Relaxed structures from a DFT study of Rh(CH2CHCH2)(CO)2 adsorbed on Al/Rh-terminated RhAl(110)

They can include metastable forms and reference structures, such as a clean host or a free molecule. Learned potentials proposed many of the starting structures, and made any amorphous part.

A slab (Al32C5H5O2Rh33), relaxed in rev-vdW-DF2 with the first 32 atoms held:
77
Lattice="10.3569 0 0 -3.4523 9.7646 0 0 0 25" pbc="T T F"
Rh 0.863 1.221 6
Al 3.452 1.221 6
Rh 6.042 1.221 6
Al 8.631 1.221 6
Al 0 3.662 6
Rh 2.589 3.662 6
Al 5.178 3.662 6
Rh 7.768 3.662 6
Rh -0.863 6.103 6
Al 1.726 6.103 6
Rh 4.315 6.103 6
Al 6.905 6.103 6
Al -1.726 8.544 6
Rh 0.863 8.544 6
Al 3.452 8.544 6
Rh 6.042 8.544 6
Al 0 0 8.114
Rh 2.589 0 8.114
Al 5.178 0 8.114
Rh 7.768 0 8.114
Rh -0.863 2.441 8.114
Al 1.726 2.441 8.114
Rh 4.315 2.441 8.114
Al 6.905 2.441 8.114
Al -1.726 4.882 8.114
Rh 0.863 4.882 8.114
Al 3.452 4.882 8.114
Rh 6.042 4.882 8.114
Rh -2.589 7.324 8.114
Al 0 7.324 8.114
Rh 2.589 7.324 8.114
Al 5.179 7.324 8.114
Rh 0.873 1.2 10.177
Al 8.617 1.214 10.227
Rh 6.006 1.251 10.213
Rh 2.589 3.658 10.203
Al 5.185 3.681 10.247
Rh 7.764 3.668 10.179
Rh -0.819 6.075 10.227
Rh 4.315 6.105 10.187
Al 6.915 6.108 10.241
Rh 6.046 8.538 10.174
Rh 0.837 8.558 10.198
Al 3.447 8.556 10.24
Al 3.447 1.203 10.286
Al -0.002 3.656 10.255
Al 1.737 6.113 10.259
Al -1.723 8.53 10.267
Rh 7.771 0.002 12.241
Rh 9.463 2.411 12.22
Rh 6.071 4.899 12.243
Rh 2.595 7.362 12.245
Al 1.672 2.353 12.288
Rh 7.77 7.31 12.25
Al 5.2 0.004 12.447
Al 6.935 2.427 12.441
Rh 4.382 2.461 12.38
Rh 0.846 4.896 12.417
Al 8.619 4.87 12.434
Al 3.487 4.959 12.358
Al 0.006 7.338 12.432
Al 5.193 7.349 12.44
Rh -0.858 9.742 12.4
Al 6.881 9.734 12.387
Rh 2.515 3.503 14.191
C 4.418 2.746 14.399
C 0.913 4.693 14.493
C 2.298 0.262 14.603
H 0.544 1.553 14.846
H -1.74 9.138 14.886
H 3.309 0.169 15.021
C 1.613 1.473 15.1
O 5.161 2.654 15.307
O 0.32 5.135 15.408
C 2.085 2.35 16.078
H 3.032 2.149 16.581
H 1.377 2.986 16.613

A slab (Al32C5H5O2Rh33), relaxed in rev-vdW-DF2 with the first 32 atoms held:
77
Lattice="10.3569 0 0 -3.4523 9.7646 0 0 0 25" pbc="T T F"
Rh 0.863 1.221 6
Al 3.452 1.221 6
Rh 6.042 1.221 6
Al 8.631 1.221 6
Al 0 3.662 6
Rh 2.589 3.662 6
Al 5.178 3.662 6
Rh 7.768 3.662 6
Rh -0.863 6.103 6
Al 1.726 6.103 6
Rh 4.315 6.103 6
Al 6.905 6.103 6
Al -1.726 8.544 6
Rh 0.863 8.544 6
Al 3.452 8.544 6
Rh 6.042 8.544 6
Al 0 0 8.114
Rh 2.589 0 8.114
Al 5.178 0 8.114
Rh 7.768 0 8.114
Rh -0.863 2.441 8.114
Al 1.726 2.441 8.114
Rh 4.315 2.441 8.114
Al 6.905 2.441 8.114
Al -1.726 4.882 8.114
Rh 0.863 4.882 8.114
Al 3.452 4.882 8.114
Rh 6.042 4.882 8.114
Rh -2.589 7.324 8.114
Al 0 7.324 8.114
Rh 2.589 7.324 8.114
Al 5.179 7.324 8.114
Rh 0.867 1.216 10.176
Al 8.634 1.219 10.234
Rh 6.007 1.251 10.217
Rh 2.619 3.636 10.213
Al -0.001 3.666 10.23
Rh 7.728 3.685 10.217
Rh -0.872 6.107 10.18
Al 1.721 6.106 10.24
Rh 4.349 6.083 10.213
Al -1.727 8.544 10.25
Al 3.448 8.544 10.229
Rh 6.048 8.542 10.176
Rh 0.856 8.551 10.18
Al 3.443 1.21 10.265
Al 5.175 3.665 10.256
Al 6.911 6.115 10.266
Rh -0.845 2.451 12.226
Rh 0.844 4.887 12.24
Rh 2.578 7.34 12.239
Rh 4.312 9.744 12.226
Rh -2.589 7.335 12.261
Rh -0.874 9.76 12.261
Al 10.344 0.009 12.439
Al 1.678 2.445 12.414
Al 6.981 2.387 12.377
Al -1.707 4.889 12.407
Al 3.368 4.941 12.389
Al 5.159 7.369 12.413
Al 1.726 9.744 12.405
Rh 4.267 2.467 12.456
Rh 6 4.92 12.456
Al 0.002 7.322 12.455
C 4.021 2.51 14.409
C 5.865 5.14 14.408
Rh 6.042 3.054 14.534
H 8.253 1.516 15.254
O 3.294 2.425 15.334
O 5.692 5.853 15.33
H 6.057 0.414 15.691
H 8.512 3.955 15.714
C 7.476 2.051 15.808
C 6.218 1.444 16.015
C 7.602 3.441 16.027
H 5.549 1.81 16.799
H 7.019 3.932 16.811

A slab (Al32C5H5O2Rh33), relaxed in rev-vdW-DF2 with the first 32 atoms held:
77
Lattice="10.3569 0 0 -3.4523 9.7646 0 0 0 25" pbc="T T F"
Rh 0.863 1.221 6
Al 3.452 1.221 6
Rh 6.042 1.221 6
Al 8.631 1.221 6
Al 0 3.662 6
Rh 2.589 3.662 6
Al 5.178 3.662 6
Rh 7.768 3.662 6
Rh -0.863 6.103 6
Al 1.726 6.103 6
Rh 4.315 6.103 6
Al 6.905 6.103 6
Al -1.726 8.544 6
Rh 0.863 8.544 6
Al 3.452 8.544 6
Rh 6.042 8.544 6
Al 0 0 8.114
Rh 2.589 0 8.114
Al 5.178 0 8.114
Rh 7.768 0 8.114
Rh -0.863 2.441 8.114
Al 1.726 2.441 8.114
Rh 4.315 2.441 8.114
Al 6.905 2.441 8.114
Al -1.726 4.882 8.114
Rh 0.863 4.882 8.114
Al 3.452 4.882 8.114
Rh 6.042 4.882 8.114
Rh -2.589 7.324 8.114
Al 0 7.324 8.114
Rh 2.589 7.324 8.114
Al 5.179 7.324 8.114
Rh 0.893 1.195 10.212
Rh 6.004 1.245 10.213
Al 8.63 1.224 10.232
Rh 2.623 3.642 10.213
Al -0.004 3.665 10.24
Rh 7.759 3.666 10.181
Rh -0.87 6.109 10.18
Al 1.722 6.102 10.232
Rh 4.32 6.101 10.178
Al 6.903 6.104 10.25
Al 3.456 8.541 10.235
Rh 6.044 8.54 10.178
Rh 0.827 8.571 10.212
Al 3.448 1.224 10.256
Al 5.185 3.675 10.267
Al -1.736 8.534 10.267
Rh 7.785 0.009 12.231
Rh 9.478 2.446 12.239
Rh 0.854 4.896 12.239
Rh 2.587 7.303 12.231
Rh 6.042 4.894 12.261
Rh 7.756 7.319 12.261
Al 1.806 9.708 12.348
Al 10.313 0.003 12.414
Al 1.649 2.495 12.388
Al 6.926 2.45 12.411
Al 3.435 4.922 12.415
Al -0.002 7.301 12.41
Al 5.166 7.332 12.446
Rh 2.554 0.023 12.452
Rh 4.282 2.466 12.454
Al -1.724 4.881 12.454
C 2.305 0.093 14.424
C 4.138 2.679 14.427
Rh 4.303 0.617 14.517
O 3.986 3.422 15.329
O -1.898 9.756 15.328
H 1.854 8.119 15.438
H 6.761 0.437 15.464
C 5.936 0.935 15.981
C 1.097 8.714 15.956
H 6.126 1.95 16.33
H 0.205 8.18 16.286
C 4.909 0.168 16.569
H 4.242 0.624 17.306

A slab (Al32C5H5O2Rh33), relaxed in rev-vdW-DF2 with the first 32 atoms held:
77
Lattice="10.3569 0 0 -3.4523 9.7646 0 0 0 25" pbc="T T F"
Rh 0.863 1.221 6
Al 3.452 1.221 6
Rh 6.042 1.221 6
Al 8.631 1.221 6
Al 0 3.662 6
Rh 2.589 3.662 6
Al 5.178 3.662 6
Rh 7.768 3.662 6
Rh -0.863 6.103 6
Al 1.726 6.103 6
Rh 4.315 6.103 6
Al 6.905 6.103 6
Al -1.726 8.544 6
Rh 0.863 8.544 6
Al 3.452 8.544 6
Rh 6.042 8.544 6
Al 0 0 8.114
Rh 2.589 0 8.114
Al 5.178 0 8.114
Rh 7.768 0 8.114
Rh -0.863 2.441 8.114
Al 1.726 2.441 8.114
Rh 4.315 2.441 8.114
Al 6.905 2.441 8.114
Al -1.726 4.882 8.114
Rh 0.863 4.882 8.114
Al 3.452 4.882 8.114
Rh 6.042 4.882 8.114
Rh -2.589 7.324 8.114
Al 0 7.324 8.114
Rh 2.589 7.324 8.114
Al 5.179 7.324 8.114
Rh 0.866 1.201 10.175
Rh 6.004 1.249 10.215
Al 8.614 1.215 10.23
Al -0.005 3.655 10.249
Rh 2.59 3.656 10.204
Al 5.185 3.68 10.246
Rh 7.763 3.668 10.179
Rh -0.816 6.072 10.223
Rh 4.315 6.104 10.19
Al 6.915 6.109 10.237
Rh 6.049 8.541 10.176
Rh 0.842 8.56 10.204
Al 3.452 8.559 10.24
Al 3.445 1.199 10.286
Al 1.741 6.113 10.259
Al -1.721 8.531 10.262
Rh 7.781 0 12.245
Rh 9.471 2.417 12.219
Rh 6.072 4.902 12.241
Rh 7.773 7.301 12.238
Rh 2.604 7.364 12.245
Al 1.674 2.342 12.263
Al 6.945 2.421 12.439
Rh 4.397 2.473 12.383
Rh 0.855 4.899 12.417
Al 8.622 4.871 12.434
Al 3.482 4.959 12.371
Al 0.015 7.321 12.415
Al 5.202 7.351 12.447
Rh -0.868 9.701 12.383
Al 6.894 9.748 12.415
Al 5.199 0.008 12.473
Rh 2.479 3.442 14.178
C 4.453 2.927 14.355
C 1.763 0.159 14.492
C 0.993 4.808 14.476
H 0.663 0.14 14.623
H -1.31 8.969 14.881
C 2.314 1.276 15.288
O 5.17 3.05 15.285
O 0.545 5.369 15.407
H 3.353 1.142 15.6
H 0.493 2.309 15.818
C 1.583 2.289 15.898
H 2.018 2.845 16.733

A slab (Al32C5H5O2Rh33), relaxed in rev-vdW-DF2 with the first 32 atoms held:
77
Lattice="10.3569 0 0 -3.4523 9.7646 0 0 0 25" pbc="T T F"
Rh 0.863 1.221 6
Al 3.452 1.221 6
Rh 6.042 1.221 6
Al 8.631 1.221 6
Al 0 3.662 6
Rh 2.589 3.662 6
Al 5.178 3.662 6
Rh 7.768 3.662 6
Rh -0.863 6.103 6
Al 1.726 6.103 6
Rh 4.315 6.103 6
Al 6.905 6.103 6
Al -1.726 8.544 6
Rh 0.863 8.544 6
Al 3.452 8.544 6
Rh 6.042 8.544 6
Al 0 0 8.114
Rh 2.589 0 8.114
Al 5.178 0 8.114
Rh 7.768 0 8.114
Rh -0.863 2.441 8.114
Al 1.726 2.441 8.114
Rh 4.315 2.441 8.114
Al 6.905 2.441 8.114
Al -1.726 4.882 8.114
Rh 0.863 4.882 8.114
Al 3.452 4.882 8.114
Rh 6.042 4.882 8.114
Rh -2.589 7.324 8.114
Al 0 7.324 8.114
Rh 2.589 7.324 8.114
Al 5.179 7.324 8.114
Rh 0.853 1.228 10.199
Rh 6.064 1.198 10.209
Rh 7.796 3.645 10.195
Al 0.01 3.679 10.247
Rh 2.587 3.663 10.183
Al 5.181 3.663 10.242
Rh -0.858 6.104 10.178
Al 1.729 6.109 10.245
Rh 4.31 6.108 10.179
Al 6.9 6.094 10.234
Rh 0.838 8.564 10.189
Rh 6.012 8.56 10.202
Al 3.451 1.226 10.268
Al 8.623 1.219 10.285
Al -1.72 8.543 10.263
Al 3.439 8.535 10.262
Rh 6.032 4.888 12.244
Rh 7.758 7.278 12.234
Rh 4.313 2.463 12.252
Rh 0.87 4.893 12.252
Rh 2.576 7.321 12.251
Al -3.391 9.708 12.27
Al 5.138 0.004 12.408
Rh 7.682 0.003 12.444
Al 1.739 2.441 12.39
Rh -0.868 2.518 12.382
Al 6.863 2.489 12.414
Al 3.458 4.894 12.446
Al 8.606 4.899 12.44
Al 0 7.312 12.397
Al 5.171 7.297 12.416
Rh -0.862 9.761 12.398
Rh 9.575 0.549 14.387
C -0.869 2.539 14.406
C 4.224 9.65 14.496
C -1.06 9.698 14.651
H -0.906 8.626 14.823
H 3.29 0.494 14.937
O -0.966 3.245 15.35
C 1.23 0.401 15.449
O 3.5 9.466 15.406
H 7.243 8.224 15.826
H 1.324 1.406 15.878
C -3.183 9.302 16.001
H 6.613 9.606 16.889
